Relaxed crystal structures

K2PtS (Cmcm), relaxed in r2SCAN:
{"group": "Cmcm", "cell": {"a": 9.332, "b": 7.229, "c": 5.841}, "sites": [["K", "8g", 0.1772, 0.6463, 0.25], ["Pt", "4a", 0, 0, 0], ["S", "4c", 0, 0.2565, 0.25]]}

K2PtS (P-3m1), relaxed in r2SCAN:
{"group": "P-3m1", "cell": {"a": 5.362, "c": 4.578}, "sites": [["K", "2d", "1/3", "2/3", 0.2747], ["Pt", "1a", 0, 0, 0], ["S", "1b", 0, 0, 0.5]]}

KYPtSn (F-43m), relaxed in r2SCAN:
{"group": "F-43m", "cell": {"a": 7.077}, "sites": [["Sn", "4a", 0, 0, 0], ["Y", "4b", 0.5, 0.5, 0.5], ["Pt", "4c", 0.25, 0.25, 0.25], ["K", "4d", 0.75, 0.75, 0.75]]}

KScPtSn (F-43m), relaxed in r2SCAN:
{"group": "F-43m", "cell": {"a": 6.907}, "sites": [["Sn", "4a", 0, 0, 0], ["Sc", "4b", 0.5, 0.5, 0.5], ["Pt", "4c", 0.25, 0.25, 0.25], ["K", "4d", 0.75, 0.75, 0.75]]}

KScPdSn (F-43m), relaxed in r2SCAN:
{"group": "F-43m", "cell": {"a": 6.973}, "sites": [["Sn", "4a", 0, 0, 0], ["Sc", "4b", 0.5, 0.5, 0.5], ["Pd", "4c", 0.25, 0.25, 0.25], ["K", "4d", 0.75, 0.75, 0.75]]}

KYPdSn (F-43m), relaxed in r2SCAN:
{"group": "F-43m", "cell": {"a": 7.134}, "sites": [["Sn", "4a", 0, 0, 0], ["Y", "4b", 0.5, 0.5, 0.5], ["Pd", "4c", 0.25, 0.25, 0.25], ["K", "4d", 0.75, 0.75, 0.75]]}

KBiSe2 (C2/c), relaxed in r2SCAN:
{"group": "C2/c", "cell": {"a": 9.025, "b": 9.448, "c": 7.474, "beta": 122.14}, "sites": [["K", "4e", 0, 0.6323, 0.25], ["Bi", "4e", 0, 0.0817, 0.25], ["Se", "8f", 0.7833, 0.9012, 0.2797]]}
